Relaxed structures from a DFT study of cyclo[BBB] adsorbed on Ru(0001)

They can include metastable forms and reference structures, such as a clean host or a free molecule. Learned potentials proposed many of the starting structures, and made any amorphous part.

A slab (B3Ru64), relaxed in rev-vdW-DF2 with the first 32 atoms held:
67
Lattice="10.8425 0 0 -5.4212 9.3898 0 0 0 20" pbc="T T F"
Ru 0 1.565 6
Ru 2.711 1.565 6
Ru 5.421 1.565 6
Ru 8.132 1.565 6
Ru -1.355 3.912 6
Ru 1.355 3.912 6
Ru 4.066 3.912 6
Ru 6.777 3.912 6
Ru -2.711 6.26 6
Ru 0 6.26 6
Ru 2.711 6.26 6
Ru 5.421 6.26 6
Ru -4.066 8.607 6
Ru -1.355 8.607 6
Ru 1.355 8.607 6
Ru 4.066 8.607 6
Ru 1.355 0.783 8.138
Ru 4.066 0.783 8.138
Ru 6.777 0.783 8.138
Ru 9.487 0.783 8.138
Ru 0 3.13 8.138
Ru 2.711 3.13 8.138
Ru 5.421 3.13 8.138
Ru 8.132 3.13 8.138
Ru -1.355 5.477 8.138
Ru 1.355 5.477 8.138
Ru 4.066 5.477 8.138
Ru 6.777 5.477 8.138
Ru -2.711 7.825 8.138
Ru 0 7.825 8.138
Ru 2.711 7.825 8.138
Ru 5.421 7.825 8.138
Ru 6.783 3.909 10.24
Ru 5.44 1.544 10.255
Ru 8.123 1.546 10.257
Ru 0.005 1.562 10.26
Ru 2.717 1.563 10.26
Ru -1.343 3.93 10.257
Ru 1.36 3.913 10.268
Ru 4.064 3.931 10.258
Ru -2.683 6.254 10.255
Ru 0.007 6.257 10.286
Ru 2.721 6.254 10.283
Ru 5.404 6.252 10.258
Ru -4.06 8.603 10.26
Ru -1.349 8.604 10.264
Ru 1.361 8.603 10.286
Ru 4.067 8.602 10.268
Ru 1.359 0.781 12.31
Ru 4.05 0.761 12.326
Ru 9.501 0.766 12.326
Ru 0.021 3.126 12.326
Ru 2.688 3.123 12.328
Ru 1.357 5.456 12.335
Ru -2.701 7.85 12.326
Ru -0.012 7.832 12.336
Ru 2.73 7.834 12.335
Ru 5.416 7.848 12.328
Ru 6.781 0.812 12.4
Ru 5.26 3.022 12.385
Ru 8.282 3.044 12.388
Ru 4.118 5.447 12.415
Ru -1.378 5.459 12.399
Ru 6.79 5.671 12.386
B 6.761 2.926 13.805
B 5.882 4.428 13.789
B 7.621 4.417 13.806

A slab (B3Ru64), relaxed in rev-vdW-DF2 with the first 32 atoms held:
67
Lattice="10.8425 0 0 -5.4212 9.3898 0 0 0 20" pbc="T T F"
Ru 0 1.565 6
Ru 2.711 1.565 6
Ru 5.421 1.565 6
Ru 8.132 1.565 6
Ru -1.355 3.912 6
Ru 1.355 3.912 6
Ru 4.066 3.912 6
Ru 6.777 3.912 6
Ru -2.711 6.26 6
Ru 0 6.26 6
Ru 2.711 6.26 6
Ru 5.421 6.26 6
Ru -4.066 8.607 6
Ru -1.355 8.607 6
Ru 1.355 8.607 6
Ru 4.066 8.607 6
Ru 1.355 0.783 8.138
Ru 4.066 0.783 8.138
Ru 6.777 0.783 8.138
Ru 9.487 0.783 8.138
Ru 0 3.13 8.138
Ru 2.711 3.13 8.138
Ru 5.421 3.13 8.138
Ru 8.132 3.13 8.138
Ru -1.355 5.477 8.138
Ru 1.355 5.477 8.138
Ru 4.066 5.477 8.138
Ru 6.777 5.477 8.138
Ru -2.711 7.825 8.138
Ru 0 7.825 8.138
Ru 2.711 7.825 8.138
Ru 5.421 7.825 8.138
Ru 5.427 6.256 10.24
Ru 0.005 1.56 10.26
Ru 2.717 1.561 10.264
Ru 5.427 1.561 10.286
Ru 8.133 1.56 10.268
Ru -1.351 3.91 10.26
Ru 1.362 3.91 10.26
Ru 4.085 3.892 10.255
Ru 6.768 3.893 10.257
Ru -2.698 6.277 10.257
Ru 0.005 6.261 10.268
Ru 2.709 6.279 10.258
Ru -4.039 8.602 10.255
Ru -1.349 8.605 10.286
Ru 1.365 8.602 10.283
Ru 4.049 8.6 10.258
Ru 1.365 0.807 12.326
Ru 4.054 0.789 12.336
Ru 6.795 0.793 12.335
Ru 9.482 0.805 12.328
Ru 0.003 3.128 12.31
Ru 2.694 3.109 12.326
Ru 8.145 3.114 12.326
Ru -1.335 5.474 12.326
Ru 1.333 5.47 12.328
Ru 0 7.804 12.335
Ru 5.425 3.16 12.4
Ru 3.904 5.37 12.386
Ru 6.927 5.39 12.387
Ru -2.735 7.807 12.4
Ru 2.761 7.795 12.414
Ru 5.433 8.019 12.386
B 5.408 5.273 13.805
B 4.53 6.774 13.79
B 6.27 6.765 13.805

A slab (B3Ru64), relaxed in rev-vdW-DF2 with the first 32 atoms held:
67
Lattice="10.8425 0 0 -5.4212 9.3898 0 0 0 20" pbc="T T F"
Ru 0 1.565 6
Ru 2.711 1.565 6
Ru 5.421 1.565 6
Ru 8.132 1.565 6
Ru -1.355 3.912 6
Ru 1.355 3.912 6
Ru 4.066 3.912 6
Ru 6.777 3.912 6
Ru -2.711 6.26 6
Ru 0 6.26 6
Ru 2.711 6.26 6
Ru 5.421 6.26 6
Ru -4.066 8.607 6
Ru -1.355 8.607 6
Ru 1.355 8.607 6
Ru 4.066 8.607 6
Ru 1.355 0.783 8.138
Ru 4.066 0.783 8.138
Ru 6.777 0.783 8.138
Ru 9.487 0.783 8.138
Ru 0 3.13 8.138
Ru 2.711 3.13 8.138
Ru 5.421 3.13 8.138
Ru 8.132 3.13 8.138
Ru -1.355 5.477 8.138
Ru 1.355 5.477 8.138
Ru 4.066 5.477 8.138
Ru 6.777 5.477 8.138
Ru -2.711 7.825 8.138
Ru 0 7.825 8.138
Ru 2.711 7.825 8.138
Ru 5.421 7.825 8.138
Ru 8.136 1.55 10.265
Ru 0.012 1.552 10.268
Ru 2.704 1.568 10.269
Ru 5.444 1.565 10.271
Ru -1.348 3.912 10.274
Ru 1.372 3.916 10.266
Ru 4.072 3.913 10.278
Ru 6.768 3.916 10.265
Ru -2.703 6.248 10.271
Ru 0.004 6.253 10.268
Ru 2.714 6.252 10.273
Ru 5.43 6.253 10.271
Ru -4.069 8.605 10.265
Ru -1.349 8.607 10.267
Ru 1.363 8.606 10.261
Ru 4.066 8.6 10.27
Ru 4.069 0.8 12.331
Ru 2.735 3.141 12.329
Ru 5.4 3.137 12.331
Ru 1.355 5.478 12.328
Ru 4.069 5.484 12.33
Ru 6.785 5.482 12.328
Ru -2.715 7.83 12.327
Ru 0.005 7.833 12.33
Ru 2.713 7.792 12.329
Ru 5.414 7.791 12.329
Ru 1.453 0.732 12.404
Ru 6.683 0.726 12.41
Ru 9.488 0.673 12.45
Ru 0.014 3.246 12.413
Ru 8.123 3.248 12.412
Ru -1.35 5.523 12.352
B 0.145 1.593 13.667
B 7.99 1.596 13.667
B -1.353 2.342 13.837
